Relaxed structures from a DFT study of perovskite SrTiO3 with 1 Zn for Sr in 4 formula units; stress-free

They can include metastable forms, forms that only their symmetry keeps from distorting, and reference structures, such as a clean host or a free molecule. Many lattices were held, and may come from another functional. Learned potentials proposed many of the starting structures, and made any amorphous part.

A crystal, started in the perovskite structure (Sr3Ti4ZnO12), loosely relaxed in PBEsol with the lattice free:
{"group": "Cm", "cell": {"a": 7.658, "b": 7.634, "c": 7.98, "beta": 91.83}, "sites": [["O", "2a", 0.1762, 0, 0.6882], ["O", "2a", 0.257, 0, 0.2742], ["O", "2a", 0.26, 0.5, 0.2092], ["O", "2a", 0.2811, 0.5, 0.7791], ["O", "4b", 0.0096, 0.2586, 0.2409], ["O", "4b", 0.249, 0.2162, 0.9881], ["O", "4b", 0.2777, 0.3026, 0.4976], ["O", "4b", 0.4922, 0.2027, 0.7502], ["Sr", "2a", 0.0033, 0, 0.0254], ["Sr", "2a", 0.004, 0.5, 0.0142], ["Sr", "2a", 0.4898, 0, 0.5043], ["Ti", "4b", 0.2382, 0.2461, 0.7628], ["Ti", "4b", 0.2541, 0.2548, 0.2694], ["Zn", "2a", 0.4432, 0.5, 0.575]]}

A crystal, started in the perovskite structure (Sr3Ti4ZnO12), relaxed in PBEsol with the lattice free:
{"group": "Pm", "cell": {"a": 5.427, "b": 7.682, "c": 5.608, "beta": 92.73}, "sites": [["O", "1a", 0.0524, 0, 0.4743], ["O", "1a", 0.4533, 0, 0.9978], ["O", "1b", 0.6155, 0.5, 0.9939], ["O", "1b", 0.9579, 0.5, 0.4852], ["O", "2c", 0.2154, 0.3024, 0.1779], ["O", "2c", 0.2932, 0.2675, 0.7], ["O", "2c", 0.7191, 0.2255, 0.2714], ["O", "2c", 0.7813, 0.217, 0.7619], ["Sr", "1a", 0.5036, 0, 0.5209], ["Sr", "1a", 0.9885, 0, 0.0354], ["Sr", "1b", 0.4944, 0.5, 0.4853], ["Ti", "2c", 0.4903, 0.2552, 0.0045], ["Ti", "2c", 0.9891, 0.2482, 0.5275], ["Zn", "1b", 0.9674, 0.5, 0.1122]]}

A crystal, started in the perovskite structure (Sr3Ti4ZnO12), relaxed in r2SCAN+rVV10 with the lattice free:
{"group": "Pm", "cell": {"a": 5.434, "b": 7.699, "c": 5.6, "beta": 92.53}, "sites": [["O", "1a", 0.0502, 0, 0.4749], ["O", "1a", 0.455, 0, 0.9998], ["O", "1b", 0.6134, 0.5, 0.9925], ["O", "1b", 0.9594, 0.5, 0.4849], ["O", "2c", 0.2156, 0.3017, 0.1803], ["O", "2c", 0.2912, 0.2666, 0.702], ["O", "2c", 0.7197, 0.2272, 0.2705], ["O", "2c", 0.7803, 0.2186, 0.761], ["Sr", "1a", 0.5039, 0, 0.5183], ["Sr", "1a", 0.9894, 0, 0.0321], ["Sr", "1b", 0.4957, 0.5, 0.4885], ["Ti", "2c", 0.4907, 0.2555, 0.005], ["Ti", "2c", 0.99, 0.2488, 0.5266], ["Zn", "1b", 0.9679, 0.5, 0.1096]]}

A crystal, started in the perovskite structure (Sr3Ti4ZnO12), relaxed in LDA with the lattice free:
{"group": "Pm", "cell": {"a": 5.366, "b": 7.629, "c": 5.521, "beta": 91.96}, "sites": [["O", "1a", 0.0531, 0, 0.473], ["O", "1a", 0.4536, 0, 0.0006], ["O", "1b", 0.6177, 0.5, 0.9956], ["O", "1b", 0.9564, 0.5, 0.4875], ["O", "2c", 0.212, 0.3027, 0.1818], ["O", "2c", 0.2918, 0.267, 0.7016], ["O", "2c", 0.7185, 0.2254, 0.2718], ["O", "2c", 0.7782, 0.2165, 0.7624], ["Sr", "1a", 0.5048, 0, 0.5204], ["Sr", "1a", 0.9902, 0, 0.0311], ["Sr", "1b", 0.4946, 0.5, 0.4847], ["Ti", "2c", 0.4931, 0.2548, 0.0034], ["Ti", "2c", 0.9912, 0.2488, 0.5232], ["Zn", "1b", 0.9694, 0.5, 0.1101]]}
